Relaxed structures from a DFT study of these cases:
- W on Ga's site near the interface of amorphous Al2O3 on amorphous InGaZnO4
- W on Ga's site with added H near the interface of amorphous Al2O3 on amorphous InGaZnO4

They can include metastable forms and reference structures, such as a clean host or a free molecule. Learned potentials proposed many of the starting structures, and made any amorphous part.

A periodic cell (Al52Ga19HIn20O158WZn20, charge +4), relaxed in r2SCAN:
271
Lattice="11 0 0 0 11 0 0 0 25.6374" pbc="T T T"
O 7.561 9.477 0.232
Ga 8.306 3.729 0.298
O 0.263 9.913 0.26
In 2.587 3.927 0.518
O 5.676 7.181 0.642
Zn 6.958 0.25 0.702
Zn 3.554 0.504 0.679
Ga 5.709 5.3 1.04
In 9.396 9.082 1.034
O 8.988 5.3 1.081
In 10.95 6.136 1.132
In 3.57 7.491 1.102
O 5.859 3.228 1.172
O 1.391 7.712 1.161
O 3.861 5.346 1.41
O 9.085 2.638 1.609
Zn 10.979 2.901 1.633
O 3.118 2.156 1.691
O 3.285 9.87 1.721
O 0.425 0.977 1.763
Zn 1.419 9.63 1.857
O 0.935 4.474 2.171
O 5.779 0.258 2.387
O 8.741 10.62 2.441
Ga 5.697 2.094 2.531
O 9.591 7.543 2.526
O 6.406 5.581 2.841
Zn 8.45 5.799 2.906
Ga 10.311 0.335 3.049
O 4.285 7.716 3.103
Ga 2.797 1.994 3.47
Zn 8.774 2.898 3.472
O 0.32 9.744 3.494
In 4.205 9.901 3.589
O 0.981 6.726 3.735
O 7.085 2.106 3.79
Zn 4.903 4.718 3.795
O 4.548 2.711 3.888
Ga 1.291 4.893 3.949
Ga 10.656 7.992 3.962
In 7.317 10.91 4.082
O 9.379 4.534 4.245
Zn 2.813 7.133 4.193
In 6.045 7.336 4.236
O 1.617 3.038 4.37
O 2.88 0.448 4.483
O 10.055 1.482 4.477
O 3.184 5.22 4.563
O 5.964 9.397 4.551
O 7.927 6.917 4.996
O 2.861 8.822 5.112
Zn 1.448 10.12 5.053
Ga 5.779 2.461 5.383
O 6.227 4.264 5.428
O 8.674 10.061 5.479
Zn 0.049 2.984 5.579
O 10.641 8.189 5.778
O 6.607 0.945 5.929
O 0.817 4.92 5.904
In 8.315 5.02 5.935
O 5.094 6.851 6.107
In 2.739 4.045 6.303
In 9.705 0.563 6.42
O 4.197 2.457 6.569
In 8.63 8.243 6.56
Zn 2.811 0.925 6.702
Zn 0.304 6.578 6.682
O 0.724 10.75 6.755
In 3.819 8.249 6.87
O 9.688 2.684 7.008
Zn 5.647 5.271 7.041
O 1.506 2.505 7.107
O 4.17 10.373 7.179
O 9.425 6.317 7.329
O 1.701 7.692 7.642
In 6.357 10.807 7.586
O 7.344 4.573 7.83
O 7.048 8.825 7.85
Ga 0.738 9.291 7.896
O 4.024 4.641 8.016
O 8.409 0.46 8.109
In 8.049 2.616 8.441
Ga 4.368 2.597 8.479
O 6.074 1.882 8.62
In 0.229 3.038 8.685
O 10.091 9.062 8.735
O 3.251 1.133 8.96
Zn 8.662 5.578 8.958
O 4.165 8.265 8.972
Ga 3.793 10.226 9.025
O 1.93 9.767 9.352
O 9.44 3.854 9.593
Zn 2.186 7.678 9.627
In 6.263 8.171 9.647
O 10.872 1.23 9.678
Ga 4.258 5.191 9.789
O 5.53 10.434 9.784
In 9.338 10.888 9.908
Zn 1.609 0.596 9.976
O 1.643 3.9 9.989
O 5.808 6.125 10.059
O 8.281 7.044 10.205
O 4.431 3.376 10.269
Ga 9.924 7.919 10.282
Zn 6.133 1.361 10.509
O 0.453 6.949 10.45
O 8.078 1.511 10.568
O 3.098 6.29 10.759
Ga 2.835 2.987 11.163
O 9.635 9.409 11.379
Zn 7.108 5.8 11.46
O 2.264 1.324 11.649
In 9.184 2.893 11.589
In 1.052 5.253 11.574
O 6.39 8.923 11.814
O 3.532 9.064 11.755
Zn 4.97 10.335 11.809
Ga 4.027 7.19 12.07
O 5.307 1.134 12.217
O 10.93 3.522 12.323
O 8.073 4.506 12.353
O 2.8 4.214 12.512
O 5.689 6.709 12.767
O 10.384 0.618 12.89
Ga 1.135 1.213 13.077
Ga 10.239 9.722 13.109
Ga 2.357 9.101 13.201
O 0.603 8.435 13.38
O 8.257 7.797 13.51
W 6.611 8.252 13.544
O 0.503 5.625 13.584
O 3.088 7.387 13.617
Ga 6.037 1.907 13.675
O 7.889 2.116 13.72
O 5.859 3.727 13.903
Zn 3.997 4.253 13.925
O 1.889 10.721 13.944
Al 7.755 4.037 14.038
Al 0.073 3.977 14.113
O 6.401 9.951 14.261
O 1.01 2.457 14.35
Al 0.644 7.039 14.564
O 9.53 9.967 14.765
In 9.37 1.091 14.906
O 9.435 3.764 14.86
O 7.464 5.542 15.029
O 5.731 7.585 15.248
O 3.419 9.25 15.225
O 5.383 1.363 15.37
O 4.121 5.663 15.39
Al 3.615 7.397 15.423
H 4.294 9.589 15.512
O 10.243 7.233 15.591
O 3.154 3.411 15.727
O 1.931 6.774 15.744
Al 5.842 5.66 15.844
Al 2.089 10.432 15.752
Al 6.309 10.909 15.797
O 0.713 4.253 15.999
Al 8.693 6.466 16.014
Al 1.407 2.499 16.112
Al 2.397 5.052 16.144
Al 9.89 8.935 16.192
O 7.901 0.328 16.316
O 2.33 1.028 16.321
O 0.625 9.59 16.333
Al 4.646 2.693 16.429
O 8.217 8.186 16.41
O 10.581 1.889 16.505
Al 9.794 3.565 16.716
O 5.79 4.042 16.717
O 5.508 9.695 16.782
Al 6.558 8.169 16.974
O 8.938 5.143 17.186
O 8.098 2.807 17.282
O 3.936 7.623 17.332
O 6.611 6.345 17.386
Al 7.287 4.332 17.639
O 2.805 10.151 17.659
Al 7.918 1.169 17.875
O 2.518 5.189 17.887
O 4.321 1.935 17.95
O 1.576 2.604 18.049
Al 4.229 9.245 17.959
Al 1.046 9.574 18.084
Al 2.667 1.065 18.191
Al 2.736 6.842 18.424
O 10.194 9.103 18.43
O 10.347 3.516 18.511
O 6.476 0.497 18.642
O 1.4 7.953 18.605
Al 10.916 1.79 18.677
Al 1.163 4.297 18.724
O 6.716 8.477 18.729
O 0.93 0.209 18.8
O 9.364 0.814 18.796
O 0.131 5.75 18.881
Al 9.467 5.058 19.243
Al 7.21 6.763 19.191
O 7.49 4.75 19.342
O 8.954 6.853 19.331
Al 10.71 7.432 19.283
Al 5.137 1.498 19.511
Al 9.497 10.268 19.643
O 4.561 9.319 19.698
O 3.37 0.87 19.904
Al 6.391 9.938 19.853
O 3.475 6.715 20.01
O 0.49 1.908 20.439
O 1.887 4.238 20.393
O 5.962 6.37 20.388
O 6.021 2.789 20.461
O 8.021 10.142 20.512
Al 1.001 0.187 20.724
Al 6.162 4.605 20.827
Al 4.866 7.733 20.827
O 2.085 9.751 20.846
O 5.598 0.338 20.902
O 9.792 4.713 20.954
O 0.124 7.473 21.007
Al 3.771 10.454 20.999
Al 2.964 5.458 21.133
O 10.484 10.326 21.054
Al 1.304 2.979 21.52
O 6.232 8.768 21.482
O 4.396 4.545 21.667
Al 6.627 1.653 21.845
Al 0.069 5.783 21.844
Al 1.676 8.173 21.794
O 3.619 8.267 22.043
O 1.831 6.285 22.201
Al 7.622 9.61 22.163
O 8.29 2.334 22.26
O 7.21 4.841 22.316
Al 8.899 4.188 22.411
O 1.006 0.474 22.528
O 2.698 2.447 22.533
O 0.43 3.965 22.654
O 3.882 10.939 22.784
Al 4.152 3.349 22.949
Al 10.625 10.235 22.871
O 7.016 0.099 23.027
O 9.092 9.074 23.001
O 5.618 2.374 23.147
O 9.792 5.93 23.109
Al 2.472 0.842 23.329
O 0.793 8.867 23.289
O 5.04 6.454 23.576
Al 6.593 5.764 23.706
Al 4.15 7.92 23.67
Al 9.287 7.455 23.774
Al 5.37 10.84 23.764
Al 8.719 1.707 23.881
O 10.021 0.526 24.195
O 9.333 3.527 24.226
O 7.588 7.17 24.205
O 5.364 9.134 24.264
Al 0.119 3.929 24.352
O 4.073 3.472 24.715
O 2.843 8.061 24.813
O 2.148 0.504 24.985
Al 5.727 2.635 25.031
Al 1.053 8.403 25.026
O 6.702 4.611 25.096
O 7.513 1.948 25.19
O 1.03 5.145 25.218
O 10.284 7.659 25.235
Al 6.555 8.221 25.204
O 5.211 0.805 25.266
O 0.62 2.575 25.366
Al 0.447 0.742 25.515

A periodic cell (Al52Ga19HIn20O158WZn20, charge +3, net moment 1 μB), relaxed in r2SCAN:
271
Lattice="11 0 0 0 11 0 0 0 25.6374" pbc="T T T"
O 7.569 9.483 0.213
O 0.268 9.916 0.243
Ga 8.3 3.741 0.298
In 2.579 3.929 0.513
O 5.674 7.181 0.623
Zn 6.979 0.257 0.714
Zn 3.561 0.509 0.683
Ga 5.699 5.299 1.04
In 9.402 9.088 1.028
O 8.981 5.313 1.073
In 10.949 6.141 1.141
In 3.567 7.5 1.097
O 1.389 7.719 1.145
O 5.854 3.23 1.163
O 3.849 5.359 1.373
O 9.079 2.647 1.599
Zn 10.973 2.899 1.634
O 3.108 2.162 1.681
O 3.29 9.862 1.701
O 0.414 0.976 1.751
Zn 1.421 9.634 1.851
O 0.936 4.469 2.156
O 5.78 0.265 2.37
O 8.735 10.633 2.413
Ga 5.702 2.1 2.53
O 9.594 7.549 2.513
O 6.398 5.573 2.831
Zn 8.445 5.806 2.912
Ga 10.307 0.332 3.046
O 4.28 7.714 3.092
Ga 2.794 1.996 3.464
Zn 8.777 2.898 3.472
O 0.319 9.744 3.481
In 4.196 9.898 3.583
O 0.984 6.724 3.697
O 7.087 2.109 3.786
Zn 4.921 4.715 3.829
O 4.546 2.708 3.881
Ga 1.287 4.89 3.94
Ga 10.661 7.988 3.954
In 7.314 10.912 4.076
O 9.384 4.54 4.228
Zn 2.815 7.125 4.196
In 6.04 7.335 4.232
O 2.871 0.436 4.45
O 1.606 3.035 4.356
O 10.051 1.487 4.462
O 3.182 5.213 4.547
O 5.965 9.394 4.526
O 7.929 6.904 4.973
O 2.858 8.817 5.105
Zn 1.446 10.117 5.053
Ga 5.761 2.451 5.39
O 6.22 4.253 5.434
O 8.689 10.063 5.45
Zn 0.045 2.99 5.577
O 10.646 8.186 5.765
O 6.579 0.924 5.91
O 0.815 4.931 5.885
In 8.324 5.008 5.934
O 5.077 6.844 6.093
In 2.732 4.055 6.305
In 9.702 0.569 6.414
In 8.625 8.245 6.54
O 4.175 2.451 6.561
Zn 2.778 0.922 6.728
Zn 0.303 6.58 6.691
O 0.73 10.756 6.756
In 3.811 8.248 6.873
O 9.665 2.705 6.99
Zn 5.648 5.282 7.046
O 1.486 2.514 7.099
O 4.15 10.374 7.185
O 9.424 6.322 7.319
O 1.697 7.693 7.647
In 6.343 10.812 7.589
O 7.335 4.59 7.835
O 7.034 8.825 7.825
Ga 0.734 9.294 7.903
O 4.024 4.63 8.024
O 8.398 0.471 8.098
In 8.036 2.628 8.435
Ga 4.354 2.599 8.473
O 6.059 1.882 8.606
In 0.221 3.05 8.683
O 10.084 9.065 8.738
O 3.225 1.143 8.958
Zn 8.659 5.595 8.95
O 4.158 8.266 8.98
Ga 3.779 10.229 9.034
O 1.918 9.771 9.365
O 9.436 3.872 9.586
Zn 2.188 7.674 9.631
In 6.268 8.173 9.637
O 10.845 1.256 9.711
Ga 4.262 5.181 9.799
O 5.511 10.447 9.796
In 9.314 10.89 9.904
Zn 1.581 0.6 9.977
O 1.648 3.894 9.996
O 5.8 6.13 10.087
O 8.282 7.048 10.214
O 4.439 3.364 10.28
Ga 9.927 7.924 10.285
Zn 6.113 1.387 10.51
O 0.459 6.956 10.465
O 8.06 1.527 10.57
O 3.097 6.279 10.774
Ga 2.837 2.975 11.164
O 9.643 9.412 11.389
Zn 7.128 5.801 11.459
In 9.196 2.91 11.558
In 1.063 5.253 11.574
O 2.262 1.312 11.654
O 6.401 8.944 11.838
O 3.535 9.063 11.755
Zn 4.967 10.343 11.802
Ga 4.045 7.194 12.063
O 5.301 1.139 12.233
O 10.934 3.519 12.329
O 8.078 4.5 12.366
O 2.796 4.192 12.525
O 5.701 6.713 12.787
O 10.386 0.612 12.921
Ga 1.138 1.208 13.082
Ga 10.237 9.713 13.115
Ga 2.36 9.097 13.196
O 0.609 8.432 13.397
O 8.268 7.794 13.516
W 6.622 8.253 13.547
O 0.516 5.619 13.595
O 3.107 7.39 13.619
Ga 6.037 1.902 13.689
O 7.885 2.112 13.758
O 5.862 3.724 13.924
Zn 4.006 4.251 13.918
Al 7.763 4.025 14.046
O 1.899 10.716 13.95
Al 0.079 3.972 14.111
O 6.41 9.944 14.292
O 1.011 2.451 14.36
Al 0.653 7.034 14.571
O 9.531 9.956 14.777
In 9.377 1.083 14.911
O 9.445 3.768 14.87
O 7.471 5.531 15.042
O 3.425 9.248 15.242
O 5.731 7.578 15.272
O 5.386 1.358 15.389
O 4.123 5.654 15.394
Al 3.63 7.394 15.421
H 4.301 9.591 15.516
O 10.253 7.226 15.601
O 3.156 3.404 15.738
Al 5.845 5.657 15.845
O 1.942 6.774 15.75
Al 2.091 10.426 15.752
Al 6.317 10.906 15.813
O 0.72 4.25 16.013
Al 8.702 6.46 16.015
Al 1.414 2.497 16.118
Al 2.406 5.049 16.145
Al 9.894 8.928 16.196
O 7.911 0.323 16.331
O 2.329 1.02 16.33
O 0.629 9.586 16.341
Al 4.65 2.69 16.436
O 8.223 8.174 16.421
O 10.586 1.885 16.52
Al 9.803 3.566 16.718
O 5.789 4.04 16.729
O 5.514 9.695 16.8
Al 6.558 8.161 16.973
O 8.946 5.144 17.195
O 8.102 2.81 17.287
O 3.942 7.617 17.341
O 6.615 6.334 17.397
Al 7.29 4.337 17.641
O 2.807 10.148 17.672
Al 7.922 1.173 17.881
O 2.524 5.186 17.891
O 4.321 1.933 17.958
Al 4.231 9.24 17.962
O 1.582 2.6 18.057
Al 1.051 9.572 18.09
Al 2.669 1.059 18.196
Al 2.739 6.839 18.426
O 10.197 9.101 18.438
O 10.353 3.515 18.515
O 6.48 0.499 18.646
O 1.402 7.949 18.609
Al 10.919 1.788 18.672
Al 1.165 4.295 18.722
O 6.722 8.472 18.731
O 0.929 0.207 18.803
O 9.365 0.817 18.805
O 0.134 5.75 18.882
Al 9.471 5.055 19.243
Al 7.214 6.76 19.192
O 7.496 4.744 19.347
O 8.957 6.85 19.339
Al 10.712 7.43 19.285
Al 5.138 1.492 19.515
Al 9.499 10.269 19.645
O 4.565 9.313 19.7
O 3.37 0.863 19.911
Al 6.394 9.934 19.852
O 3.477 6.714 20.013
O 0.491 1.908 20.44
O 1.886 4.24 20.393
O 5.963 6.365 20.384
O 6.024 2.783 20.46
O 8.023 10.14 20.512
Al 1.003 0.188 20.725
Al 6.165 4.6 20.823
Al 4.871 7.728 20.83
O 2.08 9.748 20.839
O 5.6 0.332 20.902
O 9.797 4.708 20.954
O 0.125 7.47 21.007
Al 3.769 10.441 21.003
Al 2.966 5.455 21.133
O 10.485 10.33 21.057
Al 1.304 2.98 21.519
O 6.239 8.761 21.48
O 4.397 4.537 21.658
Al 6.629 1.647 21.845
Al 0.073 5.78 21.846
Al 1.675 8.174 21.793
O 3.622 8.284 22.036
O 1.837 6.287 22.2
Al 7.622 9.609 22.164
O 8.29 2.334 22.256
O 7.209 4.841 22.312
Al 8.896 4.19 22.41
O 1.012 0.473 22.527
O 2.7 2.446 22.525
O 0.438 3.971 22.654
O 3.884 10.939 22.784
Al 4.154 3.345 22.944
Al 10.626 10.237 22.873
O 7.016 0.098 23.023
O 9.094 9.075 22.998
O 5.62 2.372 23.141
O 9.79 5.931 23.103
Al 2.475 0.844 23.329
O 0.793 8.868 23.282
O 5.038 6.458 23.537
Al 6.588 5.767 23.7
Al 4.152 7.924 23.663
Al 9.286 7.455 23.772
Al 5.372 10.842 23.766
Al 8.722 1.715 23.88
O 10.021 0.531 24.186
O 9.331 3.533 24.217
O 7.584 7.173 24.193
O 5.367 9.134 24.256
Al 0.115 3.936 24.351
O 4.07 3.47 24.706
O 2.842 8.061 24.798
O 2.152 0.513 24.983
Al 5.725 2.634 25.029
Al 1.053 8.402 25.021
O 6.695 4.614 25.086
O 7.513 1.952 25.183
O 1.022 5.155 25.211
O 10.283 7.661 25.227
Al 6.559 8.226 25.201
O 5.212 0.808 25.26
O 0.615 2.578 25.357
Al 0.45 0.745 25.513

A periodic cell (Al52Ga19HIn20O158WZn20, charge +4), relaxed in r2SCAN:
271
Lattice="11 0 0 0 11 0 0 0 25.6374" pbc="T T T"
O 7.553 9.477 0.223
Ga 8.327 3.725 0.314
O 0.275 9.904 0.262
In 2.572 3.895 0.499
Zn 6.979 0.254 0.731
Zn 3.57 0.493 0.702
O 5.673 7.18 0.66
Ga 5.78 5.304 1.011
In 9.389 9.09 1.023
O 8.965 5.305 1.132
In 3.571 7.499 1.111
O 5.875 3.224 1.16
In 10.932 6.138 1.17
O 1.394 7.7 1.182
O 3.897 5.286 1.452
O 9.102 2.636 1.623
Zn 10.993 2.899 1.643
O 3.117 2.159 1.702
O 3.28 9.85 1.736
O 0.423 0.972 1.758
Zn 1.405 9.622 1.875
O 0.928 4.478 2.191
O 5.75 0.284 2.398
O 8.707 10.65 2.402
Ga 5.714 2.126 2.55
O 9.54 7.587 2.539
O 6.356 5.529 2.853
Ga 10.274 0.356 3.028
Zn 8.43 5.819 2.975
O 4.207 7.64 3.124
Zn 4.501 4.786 3.35
Ga 2.807 2.017 3.486
Zn 8.776 2.94 3.485
O 0.288 9.767 3.503
In 4.196 9.864 3.606
O 7.101 2.116 3.793
O 0.852 6.725 3.757
O 4.546 2.815 3.873
Ga 1.139 4.887 4.001
Ga 10.58 8.042 3.994
In 7.264 10.883 4.057
Zn 2.675 7.164 4.183
O 9.456 4.549 4.254
In 5.987 7.211 4.26
O 1.595 3.031 4.379
O 2.917 0.47 4.488
O 10.038 1.489 4.47
O 3.061 5.256 4.55
O 5.971 9.295 4.47
O 7.912 6.842 4.996
Zn 1.442 10.212 5.035
O 2.805 8.845 5.103
Ga 5.792 2.517 5.36
O 8.627 10.051 5.444
Zn 0.07 2.92 5.617
O 6.417 4.212 5.578
O 6.442 0.881 5.843
O 10.588 8.198 5.821
O 0.776 4.901 5.962
In 8.384 4.947 6.006
O 5.043 6.819 6.133
In 2.735 4.079 6.303
In 9.629 0.578 6.385
In 8.557 8.221 6.527
O 4.202 2.522 6.583
Zn 2.867 0.955 6.717
Zn 0.265 6.57 6.714
O 0.625 10.773 6.706
In 3.75 8.226 6.86
O 9.615 2.76 6.984
O 1.505 2.501 7.116
Zn 5.662 5.254 7.056
O 4.128 10.365 7.17
O 9.395 6.311 7.365
O 1.651 7.687 7.638
In 6.309 10.832 7.565
O 7.003 8.839 7.809
Ga 0.651 9.28 7.8
O 7.284 4.633 8.03
O 3.995 4.7 8.033
O 8.365 0.502 8.075
Ga 4.368 2.634 8.505
In 8.02 2.662 8.486
O 6.055 1.874 8.629
In 0.232 3.071 8.685
O 10.021 9.08 8.713
O 4.126 8.266 8.942
O 3.267 1.138 8.964
Zn 8.681 5.59 9.026
Ga 3.751 10.207 9.02
O 1.849 9.802 9.23
O 9.473 3.869 9.616
In 6.218 8.206 9.604
O 10.864 1.264 9.673
Zn 2.083 7.772 9.675
Ga 4.072 5.232 9.816
O 5.53 10.403 9.774
Zn 1.599 0.602 9.947
In 9.342 10.908 9.856
O 1.67 3.933 9.98
O 8.149 7.084 10.209
O 4.402 3.431 10.275
Ga 9.827 7.943 10.258
O 5.506 6.317 10.403
O 0.327 6.944 10.409
Zn 6.153 1.287 10.504
O 8.086 1.518 10.552
O 2.958 6.37 10.811
Ga 2.822 2.995 11.191
O 9.563 9.428 11.362
Zn 7.076 5.81 11.521
O 3.279 9.179 11.481
O 2.269 1.316 11.629
In 9.206 2.874 11.605
In 1.04 5.288 11.553
Ga 4.276 7.305 11.844
Zn 4.754 10.382 11.799
O 5.882 8.716 11.87
O 5.312 1.12 12.211
O 10.966 3.507 12.306
O 8.101 4.506 12.342
O 2.798 4.221 12.537
O 10.416 0.581 12.883
O 5.803 6.518 12.963
Ga 1.169 1.169 13.079
Ga 2.331 9.074 13.061
Ga 10.205 9.696 13.091
O 0.607 8.402 13.33
O 0.459 5.632 13.546
O 3.511 7.673 13.521
O 8.183 7.953 13.46
W 6.492 8.153 13.62
Ga 6.068 1.881 13.672
O 7.927 2.096 13.682
O 5.912 3.7 13.917
Zn 4.099 4.337 13.852
O 1.966 10.678 13.918
Al 7.782 4.043 14.035
Al 0.102 3.963 14.095
O 6.181 9.91 14.244
O 1.018 2.424 14.339
Al 0.612 7.032 14.534
O 9.568 9.954 14.776
In 9.396 1.084 14.9
O 9.456 3.749 14.852
H 4.216 9.706 14.874
O 7.504 5.549 15.053
O 5.393 1.352 15.363
O 4.18 5.686 15.361
Al 3.71 7.45 15.396
O 5.785 7.58 15.364
O 3.483 9.299 15.358
O 2.017 6.793 15.549
O 10.267 7.226 15.611
O 3.189 3.422 15.708
Al 2.116 10.431 15.739
Al 6.279 10.867 15.791
O 0.758 4.268 15.944
Al 5.881 5.665 15.891
Al 1.452 2.512 16.093
Al 2.449 5.073 16.077
Al 8.719 6.462 16.058
Al 9.927 8.936 16.218
O 7.885 0.327 16.273
O 2.353 1.027 16.308
O 0.661 9.585 16.337
Al 4.669 2.697 16.414
O 8.265 8.184 16.444
O 10.607 1.89 16.5
Al 9.805 3.549 16.711
O 5.813 4.046 16.74
O 5.628 9.687 16.899
Al 6.635 8.181 17.068
O 8.973 5.129 17.207
O 8.119 2.8 17.276
O 3.94 7.617 17.327
O 6.666 6.336 17.434
Al 7.315 4.322 17.666
O 2.812 10.174 17.703
Al 7.933 1.153 17.846
O 2.52 5.218 17.828
O 4.35 1.932 17.939
Al 4.239 9.256 17.907
O 1.606 2.606 18.035
Al 1.074 9.581 18.093
Al 2.693 1.065 18.184
Al 2.763 6.844 18.425
O 10.215 9.098 18.43
O 10.379 3.51 18.503
O 1.419 7.948 18.596
O 6.515 0.515 18.667
Al 10.938 1.785 18.67
Al 1.207 4.295 18.704
O 0.937 0.213 18.808
O 9.382 0.802 18.77
O 6.812 8.451 18.814
O 0.173 5.74 18.899
Al 7.26 6.735 19.244
Al 9.514 5.038 19.252
Al 10.743 7.425 19.288
O 7.523 4.733 19.371
O 9.003 6.826 19.354
Al 5.161 1.5 19.506
Al 9.511 10.269 19.644
O 4.592 9.31 19.672
O 3.388 0.884 19.903
Al 6.417 9.941 19.857
O 3.505 6.701 20.002
O 0.508 1.91 20.442
O 1.933 4.227 20.377
O 5.987 6.359 20.418
O 6.032 2.785 20.477
O 8.041 10.169 20.536
Al 1.021 0.186 20.725
Al 6.177 4.592 20.842
Al 4.89 7.74 20.81
O 2.113 9.751 20.848
O 5.605 0.333 20.906
O 9.825 4.692 20.966
O 0.151 7.472 21.012
Al 3.799 10.463 20.98
Al 2.99 5.455 21.133
O 10.508 10.317 21.052
Al 1.332 2.982 21.513
O 6.244 8.773 21.501
O 4.417 4.546 21.684
Al 1.7 8.17 21.797
Al 6.637 1.642 21.853
Al 0.091 5.78 21.85
O 3.637 8.237 22.042
O 1.853 6.275 22.2
Al 7.636 9.613 22.174
O 8.303 2.327 22.272
O 7.233 4.833 22.324
Al 8.916 4.174 22.414
O 1.022 0.464 22.534
O 2.717 2.437 22.536
O 0.472 3.969 22.662
O 3.896 10.925 22.782
Al 10.645 10.227 22.87
O 7.022 0.095 23.041
Al 4.166 3.343 22.956
O 9.11 9.073 23.009
O 9.811 5.927 23.114
O 5.633 2.371 23.157
Al 2.49 0.829 23.33
O 0.81 8.857 23.296
O 5.053 6.435 23.625
Al 6.615 5.762 23.702
Al 4.154 7.897 23.672
Al 9.301 7.452 23.778
Al 5.377 10.822 23.772
Al 8.733 1.7 23.891
O 10.04 0.525 24.203
O 9.355 3.523 24.236
O 7.599 7.171 24.209
O 5.353 9.119 24.276
Al 0.135 3.935 24.354
O 4.087 3.473 24.723
O 2.845 8.028 24.821
O 2.17 0.502 24.992
Al 5.737 2.61 25.035
Al 1.056 8.386 25.035
O 6.74 4.618 25.095
O 7.529 1.944 25.2
O 1.029 5.152 25.242
O 10.289 7.649 25.247
Al 6.552 8.214 25.206
O 5.219 0.792 25.273
O 0.652 2.581 25.37
Al 0.465 0.736 25.515
